Relaxed structures from a DFT study of Si on Mo's site in a stack of amorphous Al2O3 between Mo(110) electrodes with 6.2 more O per nm²

They can include metastable forms and reference structures, such as a clean host or a free molecule. Learned potentials proposed many of the starting structures, and made any amorphous part.

A periodic cell (Al66Mo79O113Si), relaxed in r2SCAN:
259
Lattice="10.3305 0 0 -0.961 10.8722 0 -0.2995 -0.2662 28.168" pbc="T T T"
Mo 1.614 2.493 0.005
Mo 9.373 3.014 0.012
Mo 8.8 5.866 0.02
Mo 3.419 9.98 0.047
Mo 6.887 1.156 0.102
Mo 4.25 1.713 0.094
Mo 1.051 5.315 0.095
Mo 0.818 10.655 0.078
Mo 3.571 7.286 0.17
Mo -0.455 9.609 2.118
Mo 7.261 10.222 2.12
Mo 5.573 0.005 2.235
Mo 2.937 0.767 2.207
Mo 0.289 1.445 2.241
Mo 7.938 2.078 2.191
Mo 5.307 2.786 2.238
Mo 2.677 3.493 2.158
Mo -0.001 4.138 2.244
Mo 7.681 4.849 2.175
Mo 5.059 5.504 2.238
Mo 2.425 6.201 2.216
Mo -0.233 6.933 2.218
Mo 7.446 7.576 2.159
Mo 4.829 8.222 2.19
Mo 2.144 8.924 2.261
Mo 9.405 0.432 4.385
Mo 6.786 1.111 4.42
Mo 4.12 1.779 4.439
Mo 1.487 2.459 4.449
Mo 9.165 3.19 4.414
Mo 6.527 3.817 4.428
Mo 1.229 5.21 4.437
Mo 6.273 6.558 4.417
Mo 0.984 7.919 4.415
Mo 8.649 8.615 4.433
Mo 6.037 9.276 4.439
Mo 0.744 10.608 4.446
Mo 3.884 4.502 4.451
Mo 8.899 5.895 4.464
Mo 3.632 7.234 4.463
Mo 3.403 9.936 4.453
Mo 0.275 1.458 6.632
Mo 8.011 2.167 6.605
Mo 2.681 3.451 6.649
Mo 5.062 5.508 6.649
Mo -0.483 9.641 6.629
Mo 5.526 0.036 6.717
Mo 2.925 0.722 6.73
Mo 5.339 2.771 6.655
Mo 0.035 4.164 6.67
Mo 7.698 4.897 6.654
Mo 2.43 6.167 6.666
Mo -0.24 6.9 6.685
Mo 7.427 7.651 6.695
Mo 4.83 8.193 6.734
Mo 2.185 8.871 6.704
Mo 7.212 10.324 6.679
Si 6.821 1.249 8.609
Mo 9.233 3.275 8.818
Mo 6.554 3.785 8.827
Mo 8.87 5.983 8.751
Mo 6.165 6.394 8.825
Mo 0.929 8 8.8
Mo 0.798 10.555 8.847
Mo 9.453 0.538 8.87
Mo 4.184 1.637 8.908
Mo 1.517 2.398 8.9
Mo 3.935 4.293 8.858
Mo 1.303 5.136 8.862
Mo 8.666 8.686 8.924
Mo 6.061 9.553 8.873
Mo 3.576 7.081 9.03
Mo 3.474 9.695 8.957
O -0.327 5.013 10.135
O 7.684 7.162 10.103
O 2.51 1.134 10.208
O 1.681 6.682 10.223
O 4.791 0.238 10.311
O -0.114 2.124 10.269
O 2.314 3.868 10.252
O 4.6 5.716 10.271
O 7.572 10.021 10.265
O 4.562 8.478 10.468
O 6.531 4.084 10.951
Al 0.268 6.487 11.435
O 7.396 1.337 11.64
Al 3.648 0.338 11.666
Al 2.723 3.228 11.825
Al 5.322 5.085 11.82
Al 7.645 7.168 11.88
Al 7.297 10.754 11.964
Al -0.097 2.107 12.064
Al 7.321 2.975 12.072
O 0.476 8.161 12.132
O 3.979 2.03 12.161
O 8.987 6.155 12.235
O 9.959 0.377 12.315
O 5.951 6.728 12.292
Al 4.632 8.097 12.357
O 8.065 8.811 12.426
O 1.301 10.414 12.448
O 9.016 3.325 12.541
O 3.701 4.55 12.632
Al -0.37 9.722 12.576
O 0.943 5.42 12.705
O 3.095 7.254 12.715
O 3.695 9.849 12.65
O 1.403 2.685 12.882
Al 2.051 8.773 12.861
O 6.084 3.753 13.313
Al 9.588 4.836 13.385
Al 2.527 5.724 13.409
Al 4.693 2.6 13.669
O 6.623 10.45 13.669
O 5.088 8.494 14.142
Al 4.811 10.376 14.092
Al 7.793 9.231 14.158
O 5.611 1.285 14.296
O 8.163 5.281 14.442
O -0.793 9.55 14.363
O 1.757 8.558 14.575
Al 1.744 3.15 14.752
O 0.092 4.027 14.818
O 3.386 2.42 14.867
Al 6.779 4.251 14.917
O 2.281 5.02 15.029
O 7.431 7.852 15.126
O 8.001 2.974 15.437
O -0.165 6.876 15.45
Al 0.197 8.643 15.535
O 5.887 5.768 15.647
Al 8.435 6.497 15.632
Al 5.627 7.618 15.636
O 3.727 10.411 15.59
Al 2.863 8.963 15.891
Al 4.7 1.409 15.963
O 5.57 3.309 16.094
Al 0.831 5.508 16.112
O 0.968 2.253 16.213
Al 9.614 3.107 16.253
O 3.922 7.644 16.349
O 1.412 9.231 16.847
Al 7.122 2.567 16.924
O 6.359 9.077 17.029
O 9.259 9.051 17.029
O 6.176 1.068 17.097
O -0.428 4.653 17.16
Al 5.583 4.886 17.227
O 8.115 6.587 17.35
O 1.733 6.341 17.443
O 3.486 1.326 17.46
O 8.783 2.075 17.601
Al 1.753 1.668 17.659
Al 7.804 8.297 17.677
O 7.128 4.168 17.811
Al 3.583 6.643 17.776
O 3.874 4.761 17.909
Al 5.712 10.453 17.92
O 5.441 6.576 18.106
Al 0.246 9.525 18.063
Al 8.686 5.182 18.496
O 1.148 0.297 18.619
O 4.193 9.88 18.603
Al 4.172 0.462 18.846
O 1.692 2.942 18.928
Al 1.135 6.773 19.069
Al 2.978 4.124 19.247
O 7.572 0.297 19.312
Al 8.497 1.91 19.334
O 2.972 7.547 19.27
O -0.51 6.291 19.498
O 7.594 8.155 19.482
O 0.334 8.48 19.454
Al 6.284 6.82 19.616
O 9.261 3.738 19.714
O 7.466 5.607 19.909
O 2.158 10.327 19.892
O 5.109 1.334 19.977
O 2.064 5.445 20.033
Al 0.458 3.036 20.195
Al 3.381 9.077 20.156
O -0.321 1.402 20.342
O 7.169 2.693 20.309
Al 9.185 7.794 20.366
Al 1.492 -0.092 20.472
O 3.805 3.489 20.662
O 4.942 6.615 20.749
Al 6.481 0.383 20.796
Al 5.452 2.779 21.045
Al 7.743 4.261 20.951
Al 3.169 6.53 20.959
O 4.752 9.636 21.163
O -0.818 9.828 21.3
O 2.618 8.08 21.674
Al 9.5 0.475 21.849
O 2.027 0.846 21.823
O 1.106 3.537 21.798
O 6.111 4.361 21.869
O 6.925 10.558 21.935
O 6.022 1.506 22.224
Al 2.893 3.788 22.21
O 9.075 7.519 22.169
O 8.873 4.7 22.289
O 8.914 2.109 22.449
O 3.449 5.475 22.412
Al 5.321 5.898 22.422
Al 5.874 9.185 22.456
O 6.265 7.48 22.678
Al -0.357 3.454 22.827
Al -0.983 9.15 23.107
Al 3.021 0.892 23.22
Al 7.372 1.937 23.223
O 3.677 2.593 23.241
Al 8.919 6.135 23.283
Al 2.216 8.538 23.325
O -0.126 0.129 23.493
O 2.844 10.172 23.655
O 0.516 8.572 23.854
O 5.359 9.229 24.169
O 7.099 3.314 24.295
O 0.032 5.797 24.28
O 5.148 5.886 24.315
O 7.935 8.988 24.314
O 0.153 3.024 24.413
O 7.609 6.143 24.442
Al 6.611 7.7 24.549
O 7.399 0.86 24.61
O 2.514 7.309 24.59
Al 0.491 1.26 24.747
O 2.219 1.31 24.766
O 2.562 4.339 24.867
Al 4.135 10.274 24.941
Al 3.494 5.874 25.032
Al 6.454 4.808 25.051
Al 3.54 2.688 25.163
Al 0.689 7.285 25.197
Al 7.545 10.51 25.23
O 4.852 1.142 25.281
Al 0.822 4.474 25.346
Al 6.305 2.154 25.477
O 5.13 3.578 25.736
O 9.921 0.426 26.003
O 6.578 7.775 26.44
O -0.381 8.115 26.44
O 1.187 6.007 26.452
O 4.116 9.456 26.49
O 0.328 3.531 26.847
O 7.011 5.032 26.806
O 4.052 5.925 26.751
O 7.298 2.354 26.933
O 2.958 2.683 26.949
O 6.753 10.443 26.895
Mo 8.359 7.976 27.867
Mo 5.861 6.409 27.96
Mo 5.658 8.971 27.963
Mo 9.352 0.31 28.072
Mo 6.191 3.591 28.159
Mo 3.775 4.294 28.161
Mo 0.668 7.583 28.151

A periodic cell (Al66Mo79O113Si), relaxed in r2SCAN:
259
Lattice="10.3305 0 0 -0.961 10.8722 0 -0.2995 -0.2662 28.168" pbc="T T T"
Mo 1.663 2.417 0.011
Mo 9.423 2.94 0.028
Mo 6.557 3.805 0.025
Mo 8.844 5.801 0.027
Mo 6.941 1.092 0.117
Mo 4.304 1.65 0.11
Mo 1.108 5.247 0.108
Mo 3.471 9.897 0.064
Mo 0.877 10.579 0.098
Mo 3.626 7.219 0.194
Mo -0.393 9.537 2.131
Mo 7.326 10.145 2.135
Mo 3.007 0.687 2.222
Mo 8.008 1.989 2.213
Mo 2.741 3.41 2.175
Mo 0.07 4.056 2.246
Mo 7.75 4.758 2.193
Mo 2.492 6.117 2.224
Mo -0.166 6.853 2.228
Mo 7.509 7.493 2.174
Mo 4.9 8.144 2.204
Mo 0.354 1.368 2.252
Mo 5.377 2.696 2.26
Mo 5.125 5.416 2.252
Mo 2.21 8.847 2.279
Mo 4.682 10.798 2.257
Mo 9.471 0.339 4.419
Mo 1.552 2.376 4.449
Mo 6.345 6.465 4.422
Mo 1.06 7.827 4.415
Mo 8.728 8.521 4.433
Mo 6.865 1.012 4.469
Mo 4.204 1.682 4.465
Mo 9.231 3.08 4.455
Mo 6.602 3.716 4.454
Mo 3.952 4.411 4.453
Mo 1.294 5.11 4.455
Mo 8.974 5.788 4.462
Mo 3.7 7.14 4.46
Mo 6.104 9.185 4.473
Mo 3.489 9.85 4.48
Mo 0.82 10.531 4.454
Mo 7.537 7.511 6.639
Mo -0.369 9.529 6.591
Mo 3.031 0.649 6.735
Mo 0.352 1.353 6.672
Mo 8.074 2.026 6.697
Mo 5.422 2.672 6.673
Mo 2.752 3.365 6.666
Mo 0.103 4.072 6.692
Mo 7.754 4.767 6.661
Mo 5.128 5.408 6.655
Mo 2.508 6.092 6.666
Mo -0.167 6.794 6.691
Mo 4.937 8.101 6.742
Mo 2.284 8.807 6.707
Mo 7.321 10.203 6.75
Mo 4.731 10.801 6.841
Mo 8.884 5.873 8.746
Mo 9.261 3.224 8.843
Mo 1.046 7.91 8.787
Mo 9.736 0.34 8.877
Si 6.986 1.003 8.87
Mo 4.327 1.561 8.941
Mo 1.624 2.34 8.878
Mo 6.644 3.563 8.866
Mo 4.016 4.218 8.855
Mo 1.374 5.077 8.858
Mo 6.224 6.165 8.852
Mo 8.861 8.602 8.855
Mo 6.071 8.86 8.943
Mo 0.891 10.5 8.873
Mo 3.567 9.665 9.003
Mo 3.623 7.064 9.064
O 7.476 7.479 10.042
O -0.254 4.968 10.141
O 6.781 10.752 10.072
O 2.612 1.076 10.176
O 2.367 3.807 10.234
O 1.771 6.628 10.229
O -0.033 2.108 10.25
O 4.598 5.682 10.257
O 4.85 0.193 10.378
O 4.559 8.468 10.537
O 6.571 4.328 10.953
Al 0.226 6.531 11.351
Al 3.613 0.378 11.665
Al 7.572 7.263 11.811
Al 7.983 0.187 11.908
O 7.083 1.623 11.856
Al 2.709 3.291 11.859
Al 5.274 5.18 11.864
Al -0.111 2.188 12.04
Al 7.312 3.247 12.112
O 8.906 6.215 12.118
O 0.408 8.214 12.05
O 9.76 0.479 12.226
O 3.945 2.077 12.174
O 5.896 6.824 12.315
O 8.013 8.925 12.262
Al 4.569 8.167 12.418
Al -0.502 9.79 12.426
O 1.191 10.483 12.38
O 9.03 3.434 12.51
O 3.635 4.646 12.624
O 0.873 5.525 12.7
O 3.025 7.332 12.71
O 3.592 9.915 12.678
Al 1.943 8.84 12.821
O 1.372 2.748 12.889
O 6.008 3.902 13.329
Al 9.563 4.944 13.367
Al 2.459 5.81 13.404
O 6.484 10.479 13.557
Al 4.69 2.644 13.67
Al 7.719 9.31 14.012
Al 4.711 10.444 14.107
O 4.98 8.571 14.185
O -0.874 9.619 14.254
O 5.579 1.35 14.353
O 8.119 5.375 14.396
O 1.68 8.627 14.536
Al 1.711 3.234 14.764
O 0.049 4.107 14.813
O 3.359 2.507 14.864
Al 6.733 4.358 14.936
O 2.228 5.109 15.026
O 7.369 7.954 15.028
O 7.957 3.077 15.435
O -0.232 6.96 15.424
Al 0.111 8.737 15.465
Al 8.357 6.606 15.587
O 3.641 10.479 15.605
O 5.879 5.87 15.675
Al 5.587 7.725 15.665
Al 2.793 9.008 15.859
Al 4.648 1.478 15.982
O 5.534 3.401 16.108
Al 0.772 5.598 16.108
O 0.937 2.33 16.221
Al 9.577 3.188 16.25
O 3.865 7.711 16.36
O 1.33 9.297 16.794
Al 7.081 2.645 16.921
O 6.306 9.113 17.007
O 9.177 9.145 16.993
O 6.14 1.136 17.099
O -0.464 4.728 17.162
Al 5.552 4.965 17.247
O 8.073 6.669 17.318
O 1.684 6.417 17.441
O 3.457 1.39 17.478
O 8.743 2.139 17.587
Al 1.721 1.725 17.667
Al 7.758 8.362 17.688
O 7.1 4.244 17.819
Al 3.539 6.702 17.779
O 3.835 4.827 17.916
Al 5.677 10.507 17.901
Al 0.178 9.589 18.014
O 5.4 6.644 18.126
Al 8.658 5.259 18.493
O 1.139 0.34 18.625
O 4.176 9.918 18.595
Al 4.154 0.501 18.849
O 1.658 2.992 18.932
Al 1.108 6.84 19.075
O 7.549 0.326 19.294
Al 8.464 1.946 19.32
Al 2.945 4.171 19.253
O 2.933 7.587 19.278
O 0.304 8.591 19.444
O -0.548 6.397 19.487
O 7.552 8.215 19.488
Al 6.251 6.869 19.635
O 9.245 3.802 19.71
O 7.442 5.662 19.918
O 2.173 10.354 19.901
O 5.099 1.356 19.985
O 2.022 5.489 20.04
Al 0.421 3.056 20.195
Al 3.382 9.101 20.153
O 9.949 1.434 20.326
O 7.151 2.735 20.295
Al 9.153 7.895 20.389
Al 1.493 -0.177 20.455
O 3.789 3.516 20.654
Al 6.472 0.394 20.794
O 4.905 6.641 20.761
Al 7.732 4.298 20.94
Al 5.443 2.801 21.048
Al 3.136 6.549 20.979
O 4.753 9.641 21.159
O -0.87 9.803 21.287
O 2.594 8.1 21.685
Al 9.497 0.48 21.839
O 1.965 0.777 21.828
O 1.094 3.53 21.799
O 6.098 4.382 21.871
O 6.914 10.568 21.934
O 6.027 1.522 22.217
Al 2.881 3.789 22.212
O 9.07 7.525 22.184
O 8.866 4.702 22.287
O 3.431 5.479 22.422
Al 5.307 5.91 22.424
O 8.917 2.102 22.465
Al 5.872 9.186 22.457
O 6.271 7.479 22.669
Al -0.368 3.456 22.835
Al -0.996 9.14 23.133
Al 2.989 0.868 23.205
Al 7.375 1.915 23.23
O 3.658 2.563 23.215
Al 8.923 6.131 23.286
Al 2.211 8.533 23.347
O -0.14 0.111 23.492
O 2.841 10.167 23.667
O 0.511 8.558 23.874
O 5.347 9.206 24.166
O 7.116 3.292 24.305
O 0.037 5.774 24.284
O 5.154 5.893 24.321
O 7.926 8.971 24.331
O 0.148 3.013 24.416
O 7.611 6.128 24.44
O 7.381 0.829 24.615
O 2.518 7.292 24.603
Al 6.601 7.676 24.55
Al 0.483 1.25 24.743
O 2.21 1.294 24.761
O 2.573 4.308 24.869
Al 4.141 10.264 24.948
Al 6.463 4.789 25.049
Al 3.5 5.85 25.044
Al 3.549 2.653 25.158
Al 0.7 7.252 25.205
Al 7.544 10.495 25.238
O 4.851 1.129 25.296
Al 0.833 4.442 25.356
Al 6.31 2.138 25.489
O 5.132 3.563 25.712
O 9.915 0.422 25.999
O 6.599 7.724 26.447
O 1.205 5.963 26.454
O -0.345 8.077 26.465
O 4.157 9.444 26.5
O 7.051 4.973 26.806
O 4.081 5.873 26.758
O 7.321 2.296 26.942
O 0.38 3.466 26.858
O 6.789 10.392 26.91
O 3.002 2.621 26.96
Mo 8.403 7.91 27.882
Mo 5.907 6.349 27.965
Mo 5.704 8.915 27.976
Mo 9.408 0.24 28.076
Mo 3.855 4.22 28.149
Mo 0.721 7.509 28.162

A periodic cell (Al66Mo79O113Si), relaxed in r2SCAN:
259
Lattice="10.3305 0 0 -0.961 10.8722 0 -0.2995 -0.2662 28.168" pbc="T T T"
Mo 1.664 2.412 0.015
Mo 9.424 2.934 0.032
Mo 6.559 3.8 0.031
Mo 8.846 5.793 0.031
Mo 1.023 7.77 0
Mo 6.941 1.085 0.123
Mo 4.306 1.645 0.112
Mo 1.107 5.244 0.11
Mo 3.473 9.89 0.068
Mo 0.879 10.575 0.103
Mo 3.629 7.213 0.197
Mo -0.391 9.531 2.135
Mo 7.328 10.138 2.139
Mo 3.009 0.681 2.225
Mo 8.01 1.983 2.218
Mo 2.743 3.403 2.178
Mo 7.753 4.752 2.196
Mo 2.495 6.11 2.226
Mo -0.165 6.846 2.232
Mo 7.511 7.486 2.178
Mo 4.902 8.137 2.207
Mo 0.356 1.361 2.257
Mo 5.379 2.689 2.265
Mo 0.073 4.049 2.25
Mo 5.127 5.409 2.256
Mo 2.212 8.841 2.284
Mo 4.684 10.791 2.261
Mo 9.473 0.332 4.423
Mo 6.347 6.458 4.426
Mo 1.063 7.82 4.418
Mo 8.73 8.515 4.437
Mo 6.867 1.005 4.473
Mo 4.207 1.675 4.469
Mo 1.554 2.369 4.452
Mo 9.232 3.074 4.458
Mo 6.604 3.709 4.457
Mo 3.954 4.404 4.456
Mo 1.296 5.103 4.459
Mo 8.976 5.781 4.466
Mo 3.702 7.133 4.463
Mo 6.106 9.177 4.477
Mo 3.491 9.843 4.484
Mo 0.822 10.524 4.459
Mo 7.539 7.504 6.644
Mo -0.367 9.522 6.594
Mo 3.033 0.642 6.738
Mo 0.354 1.346 6.676
Mo 8.077 2.019 6.7
Mo 5.424 2.666 6.676
Mo 2.755 3.358 6.67
Mo 0.105 4.064 6.695
Mo 7.756 4.761 6.665
Mo 5.13 5.402 6.66
Mo 2.511 6.085 6.669
Mo -0.165 6.787 6.694
Mo 4.94 8.093 6.746
Mo 2.286 8.8 6.711
Mo 7.323 10.196 6.754
Mo 4.733 10.793 6.845
Mo 8.89 5.867 8.749
Mo 9.266 3.216 8.845
Mo 1.05 7.903 8.79
Mo 9.738 0.332 8.881
Si 6.988 1 8.872
Mo 4.331 1.556 8.942
Mo 1.627 2.333 8.881
Mo 6.647 3.556 8.866
Mo 4.019 4.211 8.859
Mo 1.377 5.069 8.861
Mo 6.23 6.156 8.86
Mo 8.864 8.595 8.859
Mo 6.074 8.854 8.947
Mo 0.895 10.493 8.876
Mo 3.569 9.659 9.006
Mo 3.626 7.056 9.067
O 7.478 7.474 10.045
O -0.251 4.958 10.143
O 6.781 10.75 10.074
O 2.616 1.068 10.177
O 2.369 3.8 10.237
O 1.775 6.621 10.232
O -0.029 2.101 10.253
O 4.597 5.676 10.262
O 4.855 0.188 10.38
O 4.563 8.464 10.54
O 6.584 4.343 10.953
Al 0.233 6.526 11.352
Al 3.614 0.376 11.665
O 7.083 1.633 11.85
Al 7.578 7.256 11.814
Al 7.98 0.196 11.905
Al 2.71 3.291 11.864
Al 5.278 5.18 11.868
Al -0.106 2.184 12.044
Al 7.321 3.256 12.108
O 8.913 6.209 12.118
O 0.414 8.21 12.051
O 9.758 0.476 12.227
O 3.947 2.075 12.174
O 5.901 6.824 12.319
O 8.024 8.916 12.264
Al 4.574 8.166 12.42
Al -0.5 9.785 12.424
O 1.192 10.48 12.38
O 9.037 3.432 12.513
O 3.639 4.643 12.631
O 0.881 5.521 12.703
O 3.03 7.331 12.714
O 3.593 9.914 12.679
Al 1.947 8.839 12.822
O 1.376 2.744 12.895
O 6.013 3.905 13.326
Al 9.57 4.942 13.37
Al 2.464 5.809 13.409
O 6.484 10.476 13.546
Al 4.695 2.646 13.668
Al 7.722 9.311 14.007
Al 4.712 10.445 14.105
O 4.983 8.574 14.187
O -0.871 9.62 14.255
O 5.586 1.353 14.351
O 8.123 5.377 14.396
O 1.685 8.629 14.537
Al 1.716 3.234 14.77
O 0.055 4.108 14.817
O 3.365 2.508 14.865
Al 6.737 4.361 14.936
O 2.233 5.11 15.032
O 7.373 7.956 15.027
O 7.962 3.082 15.439
O -0.227 6.962 15.424
Al 0.115 8.738 15.463
Al 8.361 6.609 15.586
O 3.644 10.483 15.604
O 5.882 5.874 15.676
Al 5.591 7.728 15.665
Al 2.797 9.012 15.86
Al 4.653 1.482 15.982
O 5.539 3.405 16.108
Al 0.777 5.603 16.111
O 0.943 2.332 16.226
Al 9.582 3.192 16.255
O 3.869 7.715 16.362
O 1.332 9.3 16.794
Al 7.085 2.651 16.924
O 6.311 9.117 17.004
O 9.179 9.145 16.994
O 6.145 1.14 17.099
O -0.458 4.734 17.165
Al 5.557 4.97 17.248
O 8.074 6.671 17.317
O 1.688 6.425 17.444
O 3.463 1.393 17.48
O 8.747 2.145 17.59
Al 1.727 1.727 17.673
Al 7.759 8.363 17.689
O 7.102 4.249 17.822
Al 3.544 6.706 17.779
O 3.839 4.833 17.919
Al 5.685 10.511 17.899
Al 0.177 9.598 18.009
O 5.404 6.65 18.128
Al 8.666 5.269 18.496
O 1.145 0.343 18.631
O 4.188 9.919 18.595
Al 4.166 0.505 18.848
O 1.663 2.996 18.935
Al 1.119 6.851 19.08
O 7.553 0.328 19.296
Al 8.464 1.948 19.321
Al 2.948 4.175 19.256
O 2.936 7.592 19.278
O -0.543 6.429 19.479
O 7.551 8.223 19.489
O 0.312 8.63 19.465
Al 6.255 6.874 19.638
O 9.255 3.819 19.713
O 7.452 5.672 19.921
O 2.195 10.359 19.902
O 5.109 1.361 19.985
O 2.025 5.494 20.044
Al 0.423 3.053 20.195
Al 3.397 9.103 20.151
O 9.938 1.441 20.326
O 7.158 2.745 20.293
Al 9.15 7.913 20.398
Al 0.545 10.641 20.452
O 3.795 3.52 20.656
Al 6.478 0.395 20.797
O 4.908 6.644 20.763
Al 7.742 4.305 20.94
Al 5.452 2.807 21.045
Al 3.139 6.549 20.984
O 4.76 9.642 21.163
O -0.885 9.793 21.293
O 2.595 8.1 21.687
Al 9.504 0.482 21.839
O 1.954 0.74 21.828
O 1.101 3.522 21.8
O 6.105 4.387 21.871
O 6.916 10.573 21.939
O 6.035 1.529 22.216
Al 2.886 3.786 22.214
O 9.07 7.521 22.191
O 8.873 4.7 22.291
O 3.436 5.478 22.426
Al 5.312 5.911 22.427
O 8.923 2.1 22.472
Al 5.877 9.19 22.463
O 6.272 7.481 22.673
Al -0.361 3.454 22.837
Al -0.998 9.138 23.142
Al 2.98 0.857 23.202
Al 7.38 1.914 23.234
O 3.652 2.55 23.212
Al 8.926 6.128 23.291
Al 2.212 8.529 23.349
O -0.141 0.107 23.497
O 2.841 10.162 23.671
O 0.512 8.554 23.878
O 5.349 9.206 24.171
O 7.118 3.289 24.309
O 0.039 5.769 24.289
O 5.157 5.893 24.324
O 7.926 8.968 24.338
O 0.151 3.01 24.419
O 7.612 6.125 24.442
O 7.382 0.827 24.619
O 2.521 7.287 24.604
Al 6.601 7.673 24.555
Al 0.481 1.246 24.747
O 2.209 1.286 24.761
O 2.576 4.302 24.866
Al 3.501 5.844 25.046
Al 4.14 10.26 24.953
Al 6.464 4.786 25.052
Al 3.548 2.644 25.158
Al 0.705 7.246 25.209
Al 7.543 10.492 25.243
O 4.852 1.124 25.302
Al 0.837 4.437 25.36
Al 6.31 2.136 25.492
O 5.129 3.559 25.71
O 9.914 0.42 26.003
O 1.213 5.956 26.456
O 6.601 7.718 26.451
O -0.34 8.07 26.469
O 4.158 9.439 26.503
O 7.051 4.967 26.808
O 4.082 5.866 26.76
O 7.319 2.29 26.946
O 0.382 3.46 26.861
O 6.79 10.387 26.915
O 3.001 2.614 26.96
Mo 8.407 7.903 27.885
Mo 5.908 6.342 27.967
Mo 5.706 8.908 27.98
Mo 9.41 0.234 28.081
Mo 3.859 4.211 28.148
